Relaxed surfaces of Bi2Te2TlSbI6 (C2)

Miller indices refer to the conventional cell with roughly a = 12.6 Å, b = 12.7 Å, c = 12.4 Å, beta = 90.2°. A slab's termination, or an adsorbate's site, needn't be the most stable one. Unless it was free, the lattice is the bulk crystal's, which may come from another functional.

A (111) slab (8 Bi, 24 I, 4 Sb, 8 Te and 4 Tl atoms), relaxed in r2SCAN+rVV10 with the first 18 atoms held:
48
Lattice="8.9431 0 0 0.0383 15.2911 0 0 0 28.7906" pbc="T T F"
I 2.198 3.94 12.339
I 6.804 4.032 12.335
I 4.499 15.032 12.325
Te 8.937 0.006 12.492
I 0.245 7.544 12.518
I 4.351 7.498 12.532
I 2.356 11.386 12.527
I 6.753 11.643 12.671
Tl 4.528 2.497 14.295
Bi 8.96 10.12 14.495
I 0.296 4.955 15.999
I 6.75 0.769 16.137
Te 2.219 8.815 16.128
Te 6.766 8.783 16.117
I 4.461 12.705 16.067
Te 0.036 12.619 16.167
I 2.153 1.142 16.285
I 4.247 5.28 16.29
Bi 0.057 15.249 7.481
I 6.564 6.11 8.719
I 0.301 10.202 8.75
I 4.442 2.593 8.801
Te 8.927 2.5 8.898
I 2.344 6.457 8.902
I 4.283 10.364 8.942
Te 2.227 14.017 8.932
Te 6.801 14 8.956
Sb 4.572 5.183 10.559
Sb 2.335 8.949 10.601
Tl 6.78 8.89 10.634
Bi 2.128 1.245 10.744
Bi 6.821 1.22 10.742
Bi 8.96 12.812 10.8
Bi 2.114 11.206 17.86
Bi 6.896 11.227 17.861
Sb 4.507 15.216 17.876
Tl 6.731 3.808 17.959
Bi 8.87 7.61 17.997
Sb 2.155 3.833 18.097
I 4.483 9.985 19.729
Te 8.958 10.079 19.727
I 2.274 14.002 19.7
I 6.681 14.017 19.695
I 4.354 2.254 19.794
I 0.25 2.53 19.845
I 2.266 6.212 19.761
I 6.759 6.544 19.849
Tl 4.445 12.594 21.66

A (100) slab (8 Bi, 24 I, 4 Sb, 8 Te and 4 Tl atoms), relaxed in r2SCAN+rVV10:
48
Lattice="12.6556 0 0 0 12.4224 0 0 0 29.9815" pbc="T T F"
I 4.376 7.932 7.278
I 7.666 8.098 9.793
Tl 8.077 4.605 10.031
Sb 4.669 7.943 10.016
I 8.001 1.271 10.193
Te 1.542 1.507 10.267
I 4.768 4.643 10.315
I 1.621 7.727 10.42
I 4.706 10.828 10.434
Te 11.05 10.814 10.481
Bi 1.49 10.907 10.508
Bi 11.047 1.302 10.563
Tl 8.011 7.869 13.163
Bi 1.564 1.513 13.255
I 4.852 1.502 13.253
I 7.843 4.445 13.337
I 1.756 4.711 13.322
Sb 4.844 4.725 13.342
Te 1.63 10.88 13.418
Te 11.168 1.628 13.485
I 4.643 7.629 13.535
Bi 11.215 10.978 13.522
I 8.003 11.24 13.503
I 11.43 7.776 13.568
I 5.103 4.666 16.413
I 10.971 4.813 16.447
I 1.675 1.201 16.479
Bi 4.887 1.464 16.459
Te 4.841 10.814 16.496
Te 7.958 1.562 16.564
Sb 11.172 7.716 16.64
I 1.515 7.996 16.644
I 8.084 7.73 16.659
Bi 7.892 10.928 16.726
I 11.179 10.939 16.728
Tl 1.684 4.573 16.818
Bi 4.719 11.14 19.418
Bi 7.818 1.535 19.474
Te 4.722 1.627 19.5
I 11.034 1.614 19.548
I 7.949 4.715 19.561
I 11.095 7.798 19.667
Te 7.869 10.935 19.714
I 1.673 11.171 19.788
Sb 10.997 4.498 19.966
Tl 1.749 7.837 19.951
I 1.339 4.344 20.188
I 10.704 4.51 22.703

A (110) slab (8 Bi, 24 I, 4 Sb, 8 Te and 4 Tl atoms), relaxed in r2SCAN+rVV10 with the first 23 atoms held:
48
Lattice="8.9431 0 0 0.0267 12.4224 0 0 0 32.4159" pbc="T T F"
Te 0.009 1.552 11.827
Sb 4.553 4.617 11.766
I 0.245 7.723 11.835
I 4.351 7.694 11.874
Bi 8.96 10.969 11.932
I 6.804 4.767 13.741
I 2.198 4.695 13.798
Bi 2.094 1.449 14.033
Bi 6.868 1.427 14.032
Te 6.766 10.833 14.03
Te 2.219 10.866 14.02
Bi 8.955 11 16.102
I 4.461 1.281 16.243
Te 8.937 1.594 16.223
Tl 4.528 4.669 16.229
I 0.296 7.659 16.173
I 4.247 8.093 16.219
Sb 2.268 7.81 18.426
Tl 6.748 7.768 18.446
I 2.345 10.864 18.538
I 6.742 11.156 18.505
I 2.153 4.733 18.635
I 6.75 4.344 18.733
Tl 4.436 4.547 7.2
I 4.251 7.809 7.215
I 0.284 7.606 7.306
Sb 2.177 7.83 9.428
Tl 6.727 8.027 9.508
I 6.616 4.437 9.643
I 2.313 10.72 9.594
I 2.286 4.564 9.671
I 6.75 11.272 9.776
I 4.448 1.525 11.756
I 4.422 1.516 20.589
Te 0.057 1.603 20.691
Sb 4.551 4.657 20.707
Bi 8.944 11.02 20.698
I 0.216 7.76 20.797
I 4.373 7.654 20.883
Bi 6.798 1.542 22.847
I 6.621 4.721 22.842
Te 6.753 10.882 22.834
Bi 2.152 1.555 22.887
I 2.288 4.649 22.879
Te 2.197 10.856 22.906
Bi 8.942 11.077 24.751
Te 8.908 1.572 25.047
I 4.543 1.38 25.087

A (20-1) slab (8 Bi, 24 I, 4 Sb, 8 Te and 4 Tl atoms), relaxed in r2SCAN+rVV10:
48
Lattice="12.6556 0 0 -6.3278 13.9546 0 0 0 27.3355" pbc="T T F"
I 7.441 10.916 7.25
Tl 7.938 7.766 8.118
Te 1.617 0.741 8.842
I -1.438 7.642 8.908
I 4.614 7.661 9.018
Bi 11.389 0.688 9.11
I 1.729 4.776 9.938
I 7.759 4.843 10.089
I -1.671 11.829 10.145
Bi -4.787 11.909 10.122
Sb 4.922 5.171 10.298
Te 4.748 11.992 10.274
I 1.358 9.319 11.223
I 7.91 8.995 11.342
Sb -1.579 9.047 11.376
I 4.848 1.982 11.481
Bi 1.683 2.001 11.65
Te 11.241 2.209 11.609
I 1.651 13.526 12.811
Tl 1.486 6.329 12.927
I 5.06 6.362 12.891
Bi 4.995 13.456 12.924
I -1.848 6.401 12.953
Te -4.687 13.247 12.967
Bi 4.995 3.378 14.412
Te 7.968 3.587 14.369
I -1.848 10.432 14.383
Tl 1.486 10.505 14.408
I 5.06 10.471 14.444
I 1.651 3.308 14.525
Te 4.913 0.67 15.726
Bi 8.01 0.878 15.686
I 11.176 0.897 15.854
Sb -1.579 7.787 15.96
I 7.91 7.839 15.994
I 1.358 7.515 16.113
Sb 4.922 11.663 17.038
Te 4.748 4.842 17.062
Bi 7.868 4.925 17.214
I -1.671 5.005 17.19
I -4.897 11.99 17.246
I 1.729 12.058 17.398
Bi 5.062 2.191 18.225
I 4.614 9.172 18.318
I -1.438 9.192 18.428
Te 7.944 2.138 18.493
Tl 7.938 9.067 19.218
I 7.441 5.918 20.086

A (101) slab (12 Bi, 36 I, 6 Sb, 12 Te and 6 Tl atoms), relaxed in r2SCAN+rVV10 with the first 26 atoms held:
72
Lattice="12.6556 0 0 0 17.695 0 0 0 27.8824" pbc="T T F"
I 11.334 4.44 11.742
Tl 7.966 4.621 11.71
Te 11.094 8.993 11.718
I 11.108 13.542 11.667
I 10.914 0.211 11.796
I 4.78 8.961 11.779
Bi 1.473 9.044 11.865
I 7.914 11.032 13.73
I 1.441 15.269 13.848
I 8.035 15.8 13.832
Sb 11.137 2.415 13.944
Te 1.556 6.808 13.917
Bi 11.179 6.961 13.949
Bi 11.179 11.041 13.934
Sb 11.137 15.587 13.938
I 1.441 2.733 14.035
Te 1.556 11.194 13.965
I 8.035 2.202 14.051
I 7.914 6.97 14.152
Bi 1.473 8.958 16.018
I 10.914 0.096 16.087
I 4.78 9.041 16.103
I 11.334 13.562 16.14
I 11.108 4.46 16.216
Te 11.094 9.009 16.165
Tl 7.966 13.381 16.173
Tl 1.409 9.048 7.241
I 4.906 0.26 7.315
I 4.927 4.73 7.339
I 4.693 9.077 7.293
Te 4.787 13.489 7.405
Bi 7.705 13.499 7.649
I 1.915 2.476 9.18
I 7.895 2.295 9.324
I 1.72 15.491 9.3
Sb 4.892 2.34 9.359
Sb 4.847 6.771 9.45
I 7.681 7.138 9.436
I 1.557 6.781 9.491
Te 7.834 11.284 9.541
Te 7.908 15.652 9.537
I 1.552 11.383 9.571
Bi 4.675 15.62 9.589
Bi 4.767 11.415 9.667
Tl 1.662 0.294 11.613
I 4.562 4.723 11.604
I 5.076 0.353 11.686
Bi 7.763 13.499 11.692
Te 4.745 13.522 11.829
Te 4.745 4.48 16.053
Bi 7.763 4.503 16.19
I 5.076 17.649 16.196
Tl 1.662 0.013 16.27
I 4.562 13.279 16.278
Bi 4.767 6.587 18.215
Te 7.908 2.35 18.346
Bi 4.675 2.382 18.294
I 1.552 6.619 18.311
Te 7.834 6.718 18.341
I 7.681 10.864 18.447
I 1.557 11.221 18.391
Sb 4.847 11.231 18.433
Sb 4.892 15.662 18.524
I 1.72 2.511 18.583
I 7.895 15.707 18.558
I 1.915 15.526 18.702
Bi 7.705 4.503 20.234
Te 4.787 4.513 20.477
I 4.927 13.272 20.543
I 4.906 0.047 20.567
I 4.693 8.925 20.59
Tl 1.409 8.954 20.642

A (010) slab (8 Bi, 24 I, 4 Sb, 8 Te and 4 Tl atoms), relaxed in r2SCAN+rVV10 with the first 12 atoms held:
48
Lattice="12.6392 0 0 0.0378 12.4224 0 0 0 27.2372" pbc="T T F"
I 7.721 4.695 13.558
Tl 11.087 4.664 13.628
I 4.956 7.727 13.558
Tl 1.59 7.758 13.628
I 11.045 1.276 13.679
Te 4.774 1.557 13.71
Te 7.903 10.866 13.71
I 1.632 11.147 13.679
Bi 7.808 1.449 13.793
I 1.79 4.334 13.824
I 10.887 8.088 13.824
Bi 4.869 10.974 13.793
Tl 4.568 4.618 6.705
Tl 8.202 7.948 7.144
Te 11.005 1.521 7.449
I 4.553 1.442 7.545
I 1.393 4.684 7.533
I 8 4.689 7.471
I 11.406 7.736 7.544
I 4.699 8.049 7.498
Te 1.584 10.911 7.463
Bi 1.464 1.657 7.626
Bi 11.339 10.851 7.608
I 4.768 4.794 10.32
I 10.893 4.763 10.267
I 1.775 7.714 10.263
Bi 11.062 1.47 10.404
I 7.734 1.688 10.389
Sb 4.732 7.827 10.414
I 4.779 10.932 10.431
Sb 7.908 4.715 10.45
I 7.917 7.809 10.507
Te 11.109 10.841 10.537
Bi 1.533 11.035 10.505
Te 1.471 1.647 10.564
Bi 4.86 1.469 16.633
Sb 1.677 4.549 16.635
Sb 10.944 7.943 16.639
Te 7.883 1.633 16.766
I 4.635 4.735 16.78
Te 4.74 10.862 16.776
I 1.571 1.625 16.909
I 8.067 7.716 16.852
I 11.202 4.662 16.967
I 1.542 7.703 16.959
I 11.102 10.791 16.954
Bi 7.745 11.04 16.972
I 7.476 11.308 19.87

A (11-1) slab (8 Bi, 24 I, 4 Sb, 8 Te and 4 Tl atoms), relaxed in r2SCAN+rVV10 with the first 16 atoms held:
48
Lattice="8.9431 0 0 0.0151 15.3223 0 0 0 29.0293" pbc="T T F"
Bi 8.928 0.058 12.688
Sb 4.541 7.667 12.894
I 6.792 8.942 14.409
I 6.715 1.588 14.549
I 2.187 8.916 14.498
I 4.236 13.089 14.48
I 4.423 5.146 14.619
I 2.318 1.37 14.746
Te 8.94 5.214 14.732
I 0.284 12.709 14.697
Sb 2.256 14.147 16.438
Tl 4.516 10.314 16.487
Tl 6.737 14.124 16.479
Bi 8.922 2.835 16.571
Bi 2.082 6.417 16.583
Bi 6.856 6.399 16.596
I 4.199 7.817 7.398
Te 8.89 15.259 7.534
I 1.857 3.81 7.572
I 4.509 15.195 7.591
I 0.121 7.615 7.731
I 2.298 11.395 7.675
Tl 4.744 4.795 8.876
Tl 6.622 9.579 8.971
Bi 2.054 1.311 9.251
Sb 2.146 8.88 9.266
Bi 6.741 1.044 9.392
Bi 0.108 12.914 9.405
Te 8.925 2.537 11.099
I 2.444 6.318 11.102
I 6.653 6.676 11.11
Te 2.175 14.024 11.083
I 0.129 10.19 11.248
Te 6.709 14.035 11.159
I 4.366 2.358 11.258
I 4.339 10.255 11.368
Te 2.206 3.945 18.241
Te 8.901 7.82 18.31
I 0.202 0.131 18.429
I 4.349 0.402 18.439
Te 6.728 3.964 18.385
I 2.192 11.894 18.422
I 4.454 7.582 18.49
I 6.451 11.936 19.363
Bi 8.756 5.39 19.969
Sb 4.536 13.649 20.359
I 6.875 6.485 21.906
I 6.219 15.105 21.975

A (112) slab (12 Bi, 36 I, 6 Sb, 12 Te and 6 Tl atoms), relaxed in r2SCAN+rVV10 with the first 42 atoms held:
72
Lattice="8.9431 0 0 0.0499 21.7549 0 0 0 32.4599" pbc="T T F"
I 4.473 6.246 12.239
I 0.319 17.276 12.337
Sb 4.564 11.825 12.434
Te 8.949 6.44 12.485
Bi 8.933 0.892 12.644
I 4.27 17.485 12.72
I 2.21 10.199 13.654
I 6.815 10.288 13.682
Sb 2.291 15.509 13.744
Tl 6.772 15.469 13.72
Te 6.79 20.845 13.726
Te 2.243 20.871 13.748
I 4.434 2.803 14.989
Tl 4.539 8.186 15.017
I 0.256 13.537 15.026
I 4.363 13.489 15.025
Bi 8.978 19.237 15.043
Te 0.009 2.689 15.055
Bi 2.094 0.817 16.226
Bi 6.868 0.805 16.207
I 6.762 5.942 16.175
I 2.368 17.156 16.318
I 2.165 6.245 16.439
I 6.765 17.349 16.54
I 4.511 20.659 17.346
I 0.307 9.934 17.443
Sb 4.553 4.484 17.54
Te 8.987 20.854 17.592
I 4.259 10.143 17.826
Bi 8.971 15.305 17.751
I 2.198 2.858 18.761
I 6.804 2.946 18.788
Tl 6.76 8.127 18.827
Te 6.778 13.503 18.833
Sb 2.28 8.168 18.85
Te 2.231 13.529 18.854
Tl 4.528 0.844 20.123
I 4.351 6.147 20.132
I 0.245 6.195 20.133
Bi 8.967 11.895 20.15
I 4.473 17.216 20.096
Te 0.047 17.102 20.162
I 0.264 3.046 7.284
I 4.406 3.082 7.619
Bi 0.027 8.236 7.749
Tl 6.865 0.811 8.206
Te 2.195 6.552 8.625
Te 6.765 6.52 8.661
Sb 2.548 1.229 8.894
I 4.452 10.058 9.85
Bi 8.883 4.79 9.902
I 0.401 20.93 9.856
Te 8.939 10.062 10.011
I 4.452 21.249 10.162
I 6.754 2.857 11.043
I 6.563 13.36 11.025
I 2.392 2.893 11.207
Bi 2.128 8.201 11.255
Bi 6.848 8.199 11.273
I 2.389 13.657 11.298
I 2.256 9.819 21.295
Bi 2.091 15.175 21.32
Bi 6.957 15.182 21.33
I 2.3 20.432 21.355
I 6.765 20.367 21.365
I 6.828 10.169 21.467
Sb 4.498 18.888 22.389
I 4.494 13.387 22.59
Te 0.048 13.492 22.708
I 6.714 17.109 23.952
I 2.298 17.183 23.97
Tl 4.47 15.155 25.308

A (011) slab (12 Bi, 36 I, 6 Sb, 12 Te and 6 Tl atoms), relaxed in r2SCAN+rVV10 with the first 36 atoms held:
72
Lattice="12.6392 0 0 0.0378 17.7336 0 0 0 29.839" pbc="T T F"
I 4.792 11.097 11.491
I 4.567 15.726 11.663
I 1.742 13.45 13.288
Bi 4.862 4.461 13.385
I 1.79 8.58 13.416
I 1.489 4.509 13.536
I 7.721 9.023 13.487
Tl 11.087 8.952 13.514
Sb 4.73 13.412 13.531
Te 1.545 0.02 13.564
Te 7.875 4.515 13.56
I 7.885 13.182 13.615
Bi 11.151 0.036 13.7
I 7.914 0.238 13.744
I 4.725 2.025 15.565
Sb 1.627 6.67 15.694
I 4.615 6.913 15.661
Tl 1.59 11.119 15.722
I 4.956 11.147 15.651
I 4.868 15.531 15.731
Te 11.122 15.506 15.725
Bi 1.489 2.066 15.767
Te 11.094 2.201 15.786
Bi 1.496 15.68 15.782
I 11.111 6.581 15.924
I 10.887 11.21 16.095
I 8.062 8.935 17.721
Bi 11.219 17.679 17.818
Tl 4.767 4.436 17.946
I 1.401 4.508 17.92
Te 1.555 -0.001 17.993
I 1.566 8.666 18.047
Sb 11.05 8.897 17.963
Te 7.903 13.238 17.997
I 7.847 17.727 17.968
I 1.632 13.456 18.176
I 11.642 2.712 7.259
I 8.566 0.331 8.659
I 7.673 13.073 8.95
Sb 11.302 0.612 9.105
Te 7.892 4.536 9.172
I 7.831 8.959 9.152
Bi 5.011 4.518 9.361
Sb 7.966 11.243 11.128
I 11.384 15.834 11.098
I 10.901 6.431 11.242
I 10.832 11.459 11.164
Tl 7.92 15.54 11.227
Te 4.843 2.256 11.285
I 11.246 2.456 11.271
Te 4.696 6.632 11.284
Bi 7.94 6.761 11.364
Bi 7.843 2.462 11.49
I 8.165 4.063 17.996
Bi 4.918 13.235 18.015
I 10.789 6.812 20.077
Te 4.84 11.002 20.076
Bi 7.911 15.349 20.075
I 11.12 15.325 20.1
I 11.208 2.153 20.169
Bi 7.969 11.017 20.228
I 11.097 10.979 20.159
Te 4.845 15.416 20.231
Sb 7.938 2.245 20.313
Tl 7.524 6.631 20.287
I 5.058 2.088 20.382
Bi 5.067 13.144 22.033
Te 7.964 13.227 22.321
I 8.202 4.136 22.432
I 8.036 17.646 22.499
Tl 11.281 17.632 22.48
I 7.676 9.087 22.563

A (021) slab (8 Bi, 24 I, 4 Sb, 8 Te and 4 Tl atoms), relaxed in r2SCAN+rVV10 with the first 24 atoms held:
48
Lattice="12.6392 0 0 -6.2818 13.9412 0 0 0 29.8582" pbc="T T F"
Tl -1.553 7.772 12.843
I 7.721 7.831 12.795
Te 4.765 0.747 12.855
I 11.15 0.772 12.853
Bi 7.778 0.931 12.854
I 1.79 7.388 12.868
Bi 4.862 3.473 14.149
Tl 1.59 10.529 14.247
I 4.956 10.533 14.171
I 1.489 3.566 14.276
Te 7.875 3.58 14.298
I -1.752 10.734 14.573
I 4.615 6.521 15.527
Sb 1.627 6.301 15.636
Te -4.737 13.26 15.731
I 1.632 13.524 15.832
I -1.528 6.29 15.882
Bi 4.869 13.319 15.854
I 8.062 9.093 16.837
I 4.725 1.857 16.99
Te 11.094 2.093 17.144
Sb -1.59 9.134 17.079
Bi 1.489 1.959 17.169
I 1.566 8.942 17.232
I 7.86 10.512 7.239
I 7.966 6.458 8.743
I 4.708 13.432 8.773
Sb 7.984 9.435 9.763
I 4.683 9.321 9.982
I -1.808 9.665 10.006
Te 7.837 2.203 10.068
Bi 4.99 2.231 10.312
Sb 4.715 11.98 11.161
I 1.562 12.069 11.21
I -4.899 12.025 11.332
Te 4.796 4.975 11.437
Bi 7.736 5.087 11.524
Tl 5.026 4.824 18.397
I 1.789 5.033 18.486
I -1.522 11.741 18.503
Te 4.838 11.771 18.481
Bi -4.729 11.89 18.513
I -1.632 7.706 19.722
Tl 7.839 7.563 19.846
Bi 11.312 0.373 19.933
Te 1.615 0.635 19.918
I 7.768 10.386 21.211
I 4.801 13.253 22.621
